Relaxed crystal structures

NaAl2GeAs (P3m1), relaxed in r2SCAN+rVV10:
{"group": "P3m1", "cell": {"a": 4.092, "c": 7.417}, "sites": [["Na", "1a", 0, 0, 0], ["Ge", "1b", "1/3", "2/3", 0.2607], ["Al", "1b", "1/3", "2/3", 0.6014], ["As", "1c", "2/3", "1/3", 0.7251], ["Al", "1c", "2/3", "1/3", 0.3532]]}

NaAlGe2Si (P3m1), relaxed in r2SCAN+rVV10:
{"group": "P3m1", "cell": {"a": 4.022, "c": 7.572}, "sites": [["Na", "1a", 0, 0, 0], ["Ge", "1b", "1/3", "2/3", 0.2577], ["Si", "1b", "1/3", "2/3", 0.5928], ["Ge", "1c", "2/3", "1/3", 0.7221], ["Al", "1c", "2/3", "1/3", 0.3554]]}

KAl2GeAs (P3m1), relaxed in r2SCAN+rVV10:
{"group": "P3m1", "cell": {"a": 4.13, "c": 8.138}, "sites": [["K", "1a", 0, 0, 0], ["Ge", "1b", "1/3", "2/3", 0.2876], ["Al", "1b", "1/3", "2/3", 0.5973], ["As", "1c", "2/3", "1/3", 0.7083], ["Al", "1c", "2/3", "1/3", 0.3694]]}

K2Al4GeSiAs2 (P3m1), relaxed in r2SCAN+rVV10:
{"group": "P3m1", "cell": {"a": 4.121, "c": 16.279}, "sites": [["K", "1a", 0, 0, 0], ["Ge", "1b", "1/3", "2/3", 0.1441], ["Al", "1b", "1/3", "2/3", 0.299], ["As", "1c", "2/3", "1/3", 0.3547], ["Al", "1c", "2/3", "1/3", 0.1851], ["K", "1a", 0, 0, 0.5005], ["Si", "1b", "1/3", "2/3", 0.6465], ["Al", "1b", "1/3", "2/3", 0.7988], ["As", "1c", "2/3", "1/3", 0.8543], ["Al", "1c", "2/3", "1/3", 0.6843]]}

KAl2GeAs (P63mc), relaxed in r2SCAN+rVV10:
{"group": "P6_3mc", "cell": {"a": 4.125, "c": 16.35}, "sites": [["K", "2a", 0, 0, 0], ["Ge", "2b", "1/3", "2/3", 0.144], ["Al", "2b", "1/3", "2/3", 0.2982], ["As", "2b", "1/3", "2/3", 0.8536], ["Al", "2b", "1/3", "2/3", 0.6849]]}

KAl2GeAs (P-3m1), relaxed in r2SCAN+rVV10:
{"group": "P-3m1", "cell": {"a": 4.13, "c": 16.286}, "sites": [["K", "1a", 0, 0, 0], ["K", "1b", 0, 0, 0.5], ["Ge", "2d", "1/3", "2/3", 0.1461], ["Al", "2d", "1/3", "2/3", 0.3007], ["As", "2d", "1/3", "2/3", 0.6433], ["Al", "2d", "1/3", "2/3", 0.8137]]}

KAl2GeAs (Pnma), relaxed in r2SCAN+rVV10:
{"group": "Pnma", "cell": {"a": 10.394, "b": 4.144, "c": 10.804}, "sites": [["K", "4c", 0.2493, 0.25, 0.3243], ["Al", "4c", 0.0385, 0.25, 0.6129], ["Al", "4c", 0.1126, 0.25, 0.0473], ["As", "4c", 0.4799, 0.25, 0.6506], ["Ge", "4c", 0.3521, 0.25, 0.0426]]}

KAl2GeAs (P2/m), relaxed in r2SCAN+rVV10:
{"group": "P2/m", "cell": {"a": 7.147, "b": 4.14, "c": 8.116, "beta": 90.19}, "sites": [["K", "1a", 0, 0, 0], ["K", "1e", 0.5, 0.5, 0], ["Ge", "2m", 0.3346, 0, 0.287], ["As", "2n", 0.8369, 0.5, 0.2942], ["Al", "2m", 0.6639, 0, 0.3927], ["Al", "2n", 0.1742, 0.5, 0.3801]]}

KAl2GeAs (P21/c), relaxed in r2SCAN+rVV10:
{"group": "P2_1/c", "cell": {"a": 8.125, "b": 8.261, "c": 7.155, "beta": 89.87}, "sites": [["K", "4e", -0.0003, 0.6255, 0.7496], ["Ge", "4e", 0.2861, 0.6223, 0.0829], ["As", "4e", 0.2954, 0.1263, 0.0806], ["Al", "4e", 0.3937, 0.1215, 0.4154], ["Al", "4e", 0.3789, 0.6295, 0.415]]}
